Relaxed surfaces of Mg6Pd3Sn (C2/c)

Miller indices refer to the conventional cell with roughly a = 12.5 Å, b = 7.4 Å, c = 8.7 Å, beta = 110.6°. A slab's termination, or an adsorbate's site, needn't be the most stable one. Unless it was free, the lattice is the bulk crystal's, which may come from another functional.

A (11-2) slab (36 Mg, 18 Pd and 6 Sn atoms), relaxed in r2SCAN:
60
Lattice="7.232 0 0 2.9965 13.81 0 0 0 25.2019" pbc="T T F"
Mg 6.005 5.527 7.314
Mg 3.328 7.254 7.307
Mg 1.567 4.437 7.498
Mg 4.256 2.581 7.729
Mg 6.366 11.388 8.167
Sn 5.966 8.285 8.335
Mg 8.691 9.403 8.364
Pd 3.82 5.073 8.727
Pd 8.268 6.757 8.682
Pd 3.969 10.036 8.82
Pd 6.507 3.463 8.937
Pd 8.869 11.982 8.924
Sn 1.524 1.933 9.014
Pd 3.514 0.169 9.067
Mg 5.996 0.797 9.583
Mg 4.189 12.644 9.664
Mg 3.45 7.504 10.204
Mg 5.991 5.687 10.297
Mg 1.713 4.89 10.506
Mg 4.205 3.111 10.586
Mg 2.518 10.578 11.03
Mg 7.271 12.371 10.977
Mg 5.413 9.717 11.071
Mg 7.916 7.851 11.253
Mg 7.154 2.774 11.665
Mg 2.416 0.796 11.754
Sn 9.903 13.41 12.338
Pd 4.879 1.378 12.516
Pd 4.98 11.968 12.464
Pd 2.471 3.366 12.601
Pd 7.586 10.271 12.601
Pd 7.296 5.355 12.686
Pd 2.959 8.574 12.738
Sn 5.268 7.133 12.864
Mg 2.527 5.937 13.448
Mg 5.021 3.959 13.537
Mg 7.255 12.691 13.948
Mg 2.527 10.825 14.131
Mg 7.9 8.171 14.225
Mg 5.421 9.965 14.172
Mg 7.97 3.621 14.616
Mg 3.229 1.843 14.696
Mg 6.184 1.046 14.905
Mg 4.489 13.039 14.998
Mg 3.75 7.898 15.538
Mg 6.179 5.935 15.619
Pd 1.429 6.563 16.135
Sn 3.418 4.8 16.188
Pd 5.667 3.269 16.265
Pd 6.302 8.561 16.278
Pd 3.97 10.506 16.382
Pd 1.123 1.659 16.475
Pd 6.903 13.785 16.52
Mg 6.48 11.139 16.838
Sn 9.205 12.257 16.867
Mg 8.805 9.154 17.035
Mg 7.918 4.151 17.473
Mg 3.376 2.295 17.704
Mg 6.169 1.205 17.888
Mg 4.612 13.289 17.895

A (11-2) slab (36 Mg, 18 Pd and 6 Sn atoms), relaxed in r2SCAN:
60
Lattice="7.232 0 0 2.9965 13.81 0 0 0 25.9672" pbc="T T F"
Mg 4.058 3.264 7.388
Mg 2.405 10.782 7.777
Mg 5.312 9.649 7.876
Mg 8.064 7.723 8.053
Mg 7.208 2.804 8.489
Mg 2.325 0.715 8.618
Sn 9.793 13.549 8.774
Pd 4.67 11.879 9.125
Pd 4.815 1.524 9.163
Pd 7.558 10.084 9.171
Pd 2.432 3.346 9.318
Pd 3.06 8.648 9.301
Sn 5.357 7.144 9.432
Pd 7.349 5.365 9.475
Mg 2.625 5.95 9.878
Mg 7.207 12.637 10.104
Mg 5.055 4.022 10.195
Mg 2.482 10.82 10.728
Mg 7.981 8.166 10.946
Mg 5.488 10.05 10.897
Mg 3.282 1.882 11.383
Mg 8.038 3.73 11.407
Mg 6.162 1.037 11.499
Mg 4.495 13.015 11.579
Mg 3.702 7.922 12.045
Mg 6.177 5.943 12.203
Sn 3.449 4.716 12.71
Pd 5.76 3.311 12.921
Pd 1.437 6.495 12.888
Pd 1.15 1.597 12.984
Pd 6.264 8.502 12.984
Pd 6.768 13.693 13.046
Pd 3.859 10.508 13.079
Sn 9.079 12.287 13.258
Mg 6.351 11.06 13.765
Mg 8.826 9.082 13.922
Mg 8.033 3.989 14.388
Mg 3.37 2.157 14.469
Mg 6.25 1.311 14.584
Mg 4.491 13.274 14.56
Mg 4.547 8.837 15.022
Mg 7.041 6.953 15.071
Mg 2.814 6.183 15.239
Mg 7.473 12.982 15.772
Mg 5.321 4.367 15.863
Mg 2.671 11.054 16.09
Sn 7.172 9.859 16.535
Pd 5.179 11.639 16.492
Pd 10.097 13.657 16.649
Pd 2.236 8.355 16.666
Pd 4.717 1.67 16.804
Pd 7.859 5.124 16.843
Pd 4.97 6.92 16.796
Sn 2.735 3.454 17.194
Mg 7.207 2.478 17.349
Mg 2.324 0.39 17.478
Mg 4.465 9.281 17.914
Mg 7.216 7.354 18.091
Mg 2.891 6.221 18.19
Mg 8.471 13.739 18.579

A (110) slab (24 Mg, 12 Pd and 4 Sn atoms), relaxed in r2SCAN with the first 15 atoms held:
40
Lattice="7.232 0 0 2.6429 8.3018 0 0 0 26.0142" pbc="T T F"
Pd 6.15 4.894 10.891
Sn 2.278 1.561 11.689
Mg 8.639 4.527 11.704
Mg 9.538 8.141 11.764
Mg 6.773 7.255 12.533
Mg 5.028 2.568 12.593
Sn 4.158 5.534 12.608
Pd 7.518 2.201 13.406
Pd 9.066 6.28 13.779
Mg 6.809 4.687 14.118
Mg 4.226 8.201 14.169
Mg 2.562 3.488 14.362
Mg 5.886 0.409 14.775
Pd 5.114 2.943 15.272
Pd 6.436 7.094 15.272
Pd 3.646 3.452 7.51
Pd 5.581 7.409 7.828
Mg 4.997 1.147 7.876
Mg 3.156 6.036 7.879
Mg 6.012 4.632 8.039
Mg 1.9 1.569 8.237
Pd 8.557 4.172 9.013
Pd 7.155 0.027 9.098
Mg 7.734 6.672 9.399
Mg 3.854 3.571 10.012
Mg 6.892 2.431 10.193
Mg 4.836 7.267 10.198
Pd 4.624 0.797 10.532
Mg 4.359 5.487 15.778
Mg 7.672 2.401 16.154
Mg 8.626 5.957 16.329
Mg 3.443 1.18 16.4
Pd 3.916 7.901 16.932
Pd 2.783 3.671 17.118
Sn 6.038 0.331 17.905
Mg 5.275 3.266 18.002
Mg 6.208 6.814 18.014
Mg 3.191 5.95 18.645
Mg 1.575 1.582 18.723
Sn 7.891 4.358 18.744

A (111) slab (36 Mg, 18 Pd and 6 Sn atoms), relaxed in r2SCAN with the first 20 atoms held:
60
Lattice="7.232 0 0 -1.1499 11.3772 0 0 0 26.9908" pbc="T T F"
Mg 0.55 5.315 11.718
Pd 6.15 3.066 11.878
Mg 0.433 8.469 11.876
Mg 5.028 0.187 12.024
Pd 2.643 6.939 12.19
Mg 1.407 2.313 12.356
Mg 4.853 5.409 12.504
Pd -0.864 10.812 12.502
Mg 4.736 8.562 12.662
Sn 4.158 2.658 13.665
Pd 0.013 6.8 13.884
Mg 1.412 11.363 14.008
Mg 2.306 5.301 14.391
Mg 6.809 1.121 14.461
Mg 6.773 4.138 14.547
Mg 2.27 8.318 14.476
Pd 3.964 10.408 14.469
Mg -0.715 9.453 14.93
Pd 1.834 2.639 15.053
Sn 4.921 6.781 15.273
Mg 4.519 6.062 7.235
Mg 4.362 9.207 7.406
Mg 5.302 1.864 7.505
Mg 1.297 4.955 7.584
Pd 2.329 7.459 7.822
Mg 1.192 9.945 7.866
Pd 6.033 11.292 7.878
Mg 2.011 1.643 7.97
Pd 3.599 3.774 8.163
Sn -0.322 7.4 8.354
Pd 3.456 11.198 9.176
Mg 5.95 4.475 9.45
Pd 1.245 3.469 9.869
Mg 3.002 5.641 9.919
Mg 6.899 1.338 10.034
Mg 5.774 9.762 9.978
Mg 2.929 8.642 10.098
Mg 3.847 2.474 10.411
Pd 5.25 7.115 10.501
Sn 1.172 11.234 10.723
Mg 4.362 0.887 16.291
Pd 1.546 9.986 16.4
Mg 4.268 4.015 16.458
Mg 0.475 7.182 16.579
Pd 6.48 2.473 16.821
Mg 4.066 9.231 16.873
Mg 1.429 0.93 17.035
Mg 1.293 4.142 17.144
Pd 3.001 6.422 17.135
Sn -0.355 9.598 18.377
Pd 3.842 2.354 18.474
Mg 5.311 6.986 18.669
Pd 0.6 5.947 18.857
Mg 6.166 0.779 18.966
Mg 6.082 3.914 19.09
Mg 2.172 8.099 19.068
Mg 2.156 11.136 19.146
Mg 3.061 4.856 19.354
Pd 4.362 9.584 19.353
Sn 1.407 2.372 19.705

A (11-1) slab (48 Mg, 24 Pd and 8 Sn atoms), relaxed in r2SCAN:
80
Lattice="9.4857 0 0 1.2142 14.4128 0 0 0 25.2919" pbc="T T F"
Pd 0.18 0.104 7.341
Sn 4.165 12.095 7.907
Mg 8.283 14.25 7.949
Pd 1.796 2.622 7.955
Mg 7.532 6.987 7.999
Pd 2.491 9.982 8.018
Sn 3.477 4.761 8.053
Mg 4.332 1.911 8.267
Mg 4.973 9.165 8.293
Mg 0.454 4.992 8.528
Mg 1.087 12.232 8.541
Mg 9.51 9.224 8.629
Mg 8.821 2.092 8.691
Mg 7.045 11.388 8.82
Mg 6.385 4.178 8.853
Pd 5.172 6.621 9.113
Mg 2.497 7.44 9.095
Pd 5.854 13.835 9.084
Mg 1.874 0.216 9.273
Pd 7.143 8.849 9.79
Pd 6.468 1.629 9.854
Mg 1.792 3.005 10.523
Mg 2.379 10.163 10.545
Pd 8.414 3.866 10.638
Pd 9.06 11.068 10.609
Mg 7.111 6.278 11.003
Mg 4.421 12.518 11.022
Mg 7.741 13.459 10.981
Mg 3.747 5.397 11.087
Mg 4.24 0.934 11.336
Mg 4.88 8.193 11.308
Sn 0.704 5.745 11.505
Sn 1.359 12.897 11.592
Mg 8.464 1.43 11.744
Mg 9.092 8.618 11.72
Mg 6.061 3.358 11.875
Mg 6.71 10.517 11.876
Pd 2.293 7.865 12.04
Pd 1.648 0.695 12.069
Pd 3.491 3.146 12.643
Pd 4.114 10.374 12.649
Pd 5.957 12.824 13.223
Pd 5.312 5.654 13.252
Mg 0.895 3.003 13.416
Mg 1.544 10.162 13.416
Mg 8.626 12.089 13.547
Mg 7.999 4.901 13.572
Sn 6.246 0.623 13.7
Sn 6.901 7.774 13.787
Mg 2.725 5.327 13.984
Mg 3.365 12.585 13.956
Mg 3.858 8.123 14.205
Mg 9.349 0.061 14.311
Mg 3.183 1.002 14.27
Mg 9.979 7.242 14.289
Pd 8.03 2.451 14.683
Mg 5.226 3.356 14.747
Pd 8.676 9.654 14.654
Mg 5.813 10.514 14.769
Pd 1.137 11.891 15.438
Pd 0.462 4.67 15.502
Mg 5.731 13.303 16.019
Mg 5.108 6.08 16.197
Pd 2.433 6.899 16.179
Pd 2.965 14.097 16.208
Mg 1.219 9.342 16.439
Mg 0.56 2.132 16.472
Mg 8.27 11.428 16.601
Mg 7.58 4.296 16.663
Mg 6.517 1.288 16.751
Mg 7.151 8.527 16.764
Mg 2.632 4.355 16.999
Mg 3.273 11.609 17.025
Sn 4.127 8.759 17.239
Pd 5.114 3.538 17.274
Mg 9.558 6.532 17.293
Pd 5.809 10.897 17.337
Mg 10.022 13.683 17.343
Sn 3.44 1.425 17.385
Pd 7.425 13.415 17.951

A (10-2) slab (60 Mg, 30 Pd and 10 Sn atoms), relaxed in r2SCAN:
100
Lattice="7.4067 0 0 0 23.2461 0 0 0 23.8086" pbc="T T F"
Mg 5.063 1.301 7.291
Mg 2.344 12.924 7.291
Mg 2.029 9.752 7.371
Mg 5.377 21.375 7.371
Mg 4.296 4.285 7.535
Sn 6.822 5.841 7.519
Mg 3.111 15.909 7.535
Sn 0.585 17.464 7.519
Mg 4.329 7.453 7.58
Pd 0.077 11.571 7.634
Mg 3.078 19.076 7.58
Pd 7.329 23.195 7.634
Mg 1.874 1.784 7.667
Mg 5.532 13.407 7.667
Pd 6.895 3.179 7.787
Pd 7.027 8.524 7.799
Pd 0.511 14.802 7.787
Pd 0.379 20.147 7.799
Mg 5.154 10.366 7.985
Mg 2.253 21.989 7.985
Mg 1.472 7.252 9.291
Mg 5.935 18.875 9.291
Mg 1.503 4.176 9.395
Mg 5.904 15.799 9.395
Pd 3.811 2.664 9.549
Pd 3.595 14.287 9.549
Pd 3.724 5.828 9.626
Pd 3.683 17.451 9.626
Mg 6.993 1.503 9.736
Pd 3.499 8.915 9.685
Mg 0.414 13.126 9.736
Pd 3.907 20.538 9.685
Mg 0.382 10.078 9.801
Mg 7.025 21.701 9.801
Sn 3.101 11.594 9.875
Sn 4.305 23.217 9.875
Mg 5.882 7.457 10.103
Mg 1.525 19.08 10.103
Mg 5.882 4.31 10.162
Mg 1.525 15.933 10.162
Mg 2.22 1.493 11.429
Mg 5.186 13.116 11.429
Mg 5.211 9.909 11.655
Mg 2.195 21.532 11.655
Pd 0 0.012 11.904
Pd 0.222 3.137 11.863
Mg 3.254 4.302 11.892
Sn 0.535 5.823 11.904
Mg 3.254 7.344 11.917
Pd 0.222 8.51 11.945
Pd 0 11.635 11.904
Pd 7.184 14.76 11.863
Mg 4.152 15.925 11.892
Sn 6.871 17.446 11.904
Mg 4.152 18.968 11.917
Pd 7.184 20.133 11.945
Mg 5.211 1.737 12.154
Mg 2.195 13.36 12.154
Mg 2.22 10.154 12.379
Mg 5.186 21.777 12.379
Mg 5.882 7.337 13.647
Mg 1.525 18.96 13.647
Mg 5.882 4.19 13.706
Mg 1.525 15.813 13.706
Sn 3.101 0.052 13.933
Sn 4.305 11.675 13.933
Mg 0.382 1.569 14.007
Mg 7.025 13.192 14.007
Pd 3.499 2.732 14.123
Mg 6.993 10.143 14.072
Pd 3.907 14.355 14.123
Mg 0.414 21.766 14.072
Pd 3.724 5.818 14.183
Pd 3.683 17.441 14.183
Pd 3.811 8.982 14.26
Pd 3.595 20.605 14.26
Mg 1.503 7.471 14.413
Mg 5.904 19.094 14.413
Mg 1.472 4.395 14.517
Mg 5.935 16.018 14.517
Mg 5.154 1.281 15.824
Mg 2.253 12.904 15.824
Pd 7.027 3.123 16.01
Pd 6.895 8.468 16.022
Pd 0.379 14.746 16.01
Pd 0.511 20.091 16.022
Mg 1.874 9.863 16.142
Mg 5.532 21.486 16.142
Pd 0.077 0.075 16.174
Mg 4.329 4.194 16.228
Pd 7.329 11.698 16.174
Mg 3.078 15.817 16.228
Sn 6.822 5.805 16.29
Mg 4.296 7.361 16.274
Sn 0.585 17.428 16.29
Mg 3.111 18.984 16.274
Mg 2.029 1.895 16.437
Mg 5.377 13.518 16.437
Mg 5.063 10.346 16.518
Mg 2.344 21.969 16.518

A (010) slab (36 Mg, 18 Pd and 6 Sn atoms), relaxed in r2SCAN with the first 20 atoms held:
60
Lattice="8.7123 0 0 4.3247 11.623 0 0 0 24.5131" pbc="T T F"
Sn 8.697 5.812 10.863
Mg 6.537 1.536 11.019
Mg 10.856 10.087 11.019
Pd 8.691 3.124 11.187
Pd 8.702 8.499 11.187
Pd 0 0 11.408
Pd 4.356 0 11.408
Pd 4.335 3.124 11.629
Pd 4.346 8.499 11.629
Mg 2.181 1.536 11.798
Mg 6.5 10.087 11.798
Sn 4.34 5.812 11.953
Mg 6.774 4.11 12.948
Mg 1.778 4.345 12.87
Mg 6.903 7.278 12.87
Mg 10.619 7.513 12.948
Mg 4.74 1.467 13.65
Mg 8.457 1.702 13.571
Mg 8.936 9.921 13.571
Mg 3.94 10.156 13.65
Mg 4.45 4.228 7.398
Mg 4.231 7.395 7.398
Sn 2.178 0 7.468
Pd 2.185 2.739 7.662
Pd 6.496 8.884 7.662
Mg 8.616 4.285 7.827
Pd 2.209 5.696 7.823
Pd 6.471 5.927 7.823
Mg 8.777 7.338 7.827
Sn 6.534 0 8.188
Pd 6.533 2.643 8.236
Pd 10.86 8.98 8.236
Mg 8.982 1.534 9.094
Mg 8.411 10.089 9.094
Mg 4.116 1.675 9.193
Mg 4.565 9.948 9.193
Mg 2.353 4.074 9.909
Mg 6.328 7.549 9.909
Mg 6.193 4.42 10.007
Mg 11.2 7.203 10.007
Mg 4.297 4.257 14.596
Mg 4.384 7.366 14.596
Sn 2.178 0 14.789
Pd 2.094 2.699 15.062
Pd 6.587 8.924 15.062
Pd 2.188 5.825 15.163
Pd 6.493 5.798 15.163
Pd 6.532 2.711 15.346
Pd 10.861 8.912 15.346
Mg 8.668 4.338 15.46
Mg 8.725 7.285 15.46
Sn 6.534 0 15.892
Mg 8.888 1.581 16.57
Mg 4.19 1.719 16.593
Mg 4.491 9.904 16.593
Mg 8.505 10.043 16.57
Mg 2.539 4.186 17.22
Mg 6.141 7.437 17.22
Mg 5.728 4.41 17.275
Mg 2.953 7.213 17.275
